Relaxed surfaces of Ba7B30 (P4/mmm)

Miller indices refer to the conventional cell with roughly a = 4.3 Å, c = 27.1 Å. A slab's termination, or an adsorbate's site, needn't be the most stable one. Unless it was free, the lattice is the bulk crystal's, which may come from another functional.

A (115) slab (120 B and 28 Ba atoms), relaxed in r2SCAN+rVV10 with the first 56 atoms held:
148
Lattice="6.0256 0 0 3.0128 31.0305 0 0 0 26.2515" pbc="T T F"
B 2.126 4.96 11.222
B 3.899 4.96 11.222
B 3.901 26.212 11.268
B 8.151 26.212 11.268
B 3.013 3.426 11.385
Ba 6.026 28.497 11.521
B 6.026 22.554 11.668
Ba 6.026 10.396 11.809
B 5.138 21.026 11.835
B 6.913 21.026 11.835
B 3.901 30.797 11.783
B 8.15 30.797 11.783
B 3.013 29.269 11.95
Ba 3.013 23.326 12.096
B 3.013 17.366 12.233
B 5.138 25.611 12.35
B 6.913 25.611 12.35
B 2.126 15.833 12.395
B 3.899 15.833 12.395
B 6.026 24.083 12.517
B 3.013 5.644 12.616
Ba 6.026 18.153 12.67
B 2.126 4.099 12.772
B 3.899 4.099 12.772
B 2.125 20.425 12.916
B 3.901 20.425 12.916
Ba 6.026 6.288 12.974
B 3.013 18.898 13.084
B 6.026 0.432 13.168
Ba 3.013 13.042 13.278
B 3.901 29.935 13.336
B 8.15 29.935 13.336
B 5.139 15.231 13.479
B 6.912 15.231 13.479
Ba 3.013 1.177 13.582
B 6.026 13.686 13.635
B 6.026 26.277 13.735
B 0.886 3.497 13.856
B 5.139 3.497 13.856
B 5.138 24.749 13.902
B 6.913 24.749 13.902
B 6.026 1.964 14.019
Ba 3.013 27.035 14.155
B 3.013 21.091 14.301
Ba 3.013 8.934 14.443
B 5.138 29.335 14.417
B 6.913 29.335 14.417
B 2.125 19.563 14.469
B 3.901 19.563 14.469
B 6.026 27.806 14.584
Ba 6.026 21.863 14.73
B 6.026 15.904 14.867
B 5.139 14.37 15.029
B 6.912 14.37 15.029
B 3.901 24.149 14.984
B 8.151 24.149 14.984
Ba 3.013 16.225 7.891
B 6.026 3.342 8.123
Ba 3.013 4.097 8.183
B 0.84 1.987 8.325
B 5.186 1.987 8.325
B 5.227 18.081 8.282
B 6.824 18.081 8.282
B 6.026 16.55 8.433
B 6.026 29.153 8.608
B 6.026 4.932 8.686
B 0.803 6.465 8.705
B 5.223 6.465 8.705
Ba 3.013 30.01 8.654
B 5.141 27.857 8.862
B 6.91 27.857 8.862
Ba 3.013 12.4 9.002
B 2.114 1.235 9.121
B 3.912 1.235 9.121
B 3.013 23.966 9.217
Ba 6.026 24.763 9.244
B 6.026 30.758 9.267
B 3.871 22.633 9.436
B 8.18 22.633 9.436
B 6.026 18.864 9.61
B 3.921 27.057 9.683
B 8.13 27.057 9.683
B 5.174 17.267 9.849
B 6.877 17.267 9.849
B 3.013 25.567 9.834
Ba 3.013 19.691 9.867
B 6.026 7.142 10.097
B 0.851 5.546 10.215
B 5.175 5.546 10.215
Ba 3.013 7.722 10.197
B 5.133 21.875 10.253
B 6.918 21.875 10.253
B 6.026 20.369 10.44
B 3.013 1.887 10.533
Ba 6.026 14.518 10.631
B 2.117 0.361 10.68
B 3.909 0.361 10.68
B 2.136 16.699 10.857
B 3.89 16.699 10.857
B 3.013 15.156 10.969
Ba 6.026 2.642 11.058
B 3.013 27.745 11.09
Ba 3.013 16.688 15.193
B 3.013 22.615 15.162
B 6.026 4.174 15.282
B 0.877 2.631 15.395
B 5.149 2.631 15.395
Ba 3.013 4.812 15.62
B 5.13 18.969 15.572
B 6.922 18.969 15.572
B 6.026 17.443 15.719
B 6.026 29.992 15.812
B 2.162 13.784 16.037
B 3.864 13.784 16.037
B 5.133 28.485 15.999
B 6.918 28.485 15.999
Ba 6.026 11.608 16.054
B 3.013 12.188 16.155
B 2.161 2.063 16.402
B 3.865 2.063 16.402
B 3.013 24.793 16.417
Ba 3.013 30.669 16.384
B 3.013 0.466 16.641
B 3.921 23.304 16.569
B 8.13 23.304 16.569
B 3.871 27.728 16.815
B 8.18 27.728 16.815
B 6.026 19.602 16.984
Ba 6.026 25.598 17.008
B 3.013 26.394 17.035
B 5.127 18.095 17.131
B 6.925 18.095 17.131
Ba 6.026 6.93 17.249
B 5.141 22.503 17.39
B 6.91 22.503 17.39
B 2.21 12.865 17.547
B 3.816 12.865 17.547
B 3.013 14.398 17.566
Ba 3.013 20.351 17.597
B 6.026 21.207 17.644
B 3.013 2.78 17.819
B 2.173 17.343 17.927
B 3.852 17.343 17.927
B 2.214 1.249 17.97
B 3.811 1.249 17.97
Ba 6.026 15.233 18.069
B 3.013 15.987 18.129
Ba 6.026 3.105 18.361

A (100) slab (90 B and 21 Ba atoms), relaxed in r2SCAN+rVV10 with the first 37 atoms held:
111
Lattice="4.2607 0 0 0 27.1288 0 0 0 27.7075" pbc="T T F"
Ba 0 2.121 12.161
Ba 0 6.365 12.161
Ba 0 10.538 12.161
Ba 0 16.591 12.161
Ba 0 20.764 12.161
Ba 0 25.008 12.161
B 2.13 0 13.036
B 2.13 4.259 13.035
B 2.13 8.527 13.038
B 2.13 18.602 13.038
B 2.13 22.87 13.035
B 0.875 0 14.291
B 3.386 0 14.291
B 2.13 1.255 14.291
B 2.13 3.004 14.291
B 0.875 4.259 14.291
B 3.386 4.259 14.291
B 2.13 5.513 14.291
B 2.13 7.265 14.291
B 0.877 8.527 14.291
B 3.384 8.527 14.291
B 2.13 9.802 14.291
Ba 2.13 13.564 14.291
B 2.13 17.327 14.291
B 0.877 18.602 14.291
B 3.384 18.602 14.291
B 2.13 19.864 14.291
B 2.13 21.616 14.291
B 0.875 22.87 14.291
B 3.386 22.87 14.291
B 2.13 24.125 14.291
B 2.13 25.874 14.291
B 2.13 0 15.547
B 2.13 4.259 15.547
B 2.13 8.527 15.545
B 2.13 18.602 15.545
B 2.13 22.87 15.547
Ba 0 2.102 7.927
Ba 0 6.299 7.931
Ba 0 10.388 7.886
Ba 0 16.741 7.886
Ba 0 20.83 7.931
Ba 0 25.027 7.927
B 2.13 8.501 8.749
B 2.13 18.628 8.749
B 2.13 0 8.75
B 2.13 4.25 8.75
B 2.13 22.879 8.75
B 0.876 0 10.02
B 3.385 0 10.02
B 2.13 1.252 10.02
B 2.13 2.997 10.02
B 0.876 4.247 10.02
B 3.385 4.247 10.02
B 2.13 5.5 10.022
B 2.13 7.247 10.01
B 0.877 8.504 10.015
B 3.384 8.504 10.015
B 2.13 9.783 9.986
Ba 2.13 13.564 9.983
B 2.13 17.346 9.986
B 0.877 18.625 10.015
B 3.384 18.625 10.015
B 2.13 19.881 10.01
B 2.13 21.629 10.022
B 0.876 22.881 10.02
B 3.385 22.881 10.02
B 2.13 24.132 10.02
B 2.13 25.877 10.02
B 2.13 0 11.282
B 2.13 4.252 11.283
B 2.13 8.526 11.27
B 2.13 18.603 11.27
B 2.13 22.877 11.283
Ba 0 2.139 16.42
Ba 0 6.418 16.426
Ba 0 10.654 16.402
Ba 0 16.475 16.402
Ba 0 20.711 16.426
Ba 0 24.99 16.42
B 2.13 0 17.319
B 2.13 4.308 17.325
B 2.13 8.598 17.294
B 2.13 18.531 17.294
B 2.13 22.821 17.325
B 2.13 10.018 18.403
B 2.13 17.111 18.403
B 0.83 0 18.496
B 3.431 0 18.496
B 2.13 1.312 18.502
B 2.13 2.995 18.511
B 0.829 4.306 18.501
B 3.431 4.306 18.501
B 2.13 5.629 18.52
B 2.13 7.329 18.513
B 0.828 8.628 18.456
B 3.432 8.628 18.456
B 0.828 18.501 18.456
B 3.432 18.501 18.456
B 2.13 19.8 18.513
B 2.13 21.499 18.52
B 0.829 22.823 18.501
B 3.431 22.823 18.501
B 2.13 24.133 18.511
B 2.13 25.817 18.502
Ba 2.13 13.564 18.895
B 2.13 8.728 19.407
B 2.13 18.401 19.407
B 2.13 0 19.469
B 2.13 4.308 19.475
B 2.13 22.821 19.475
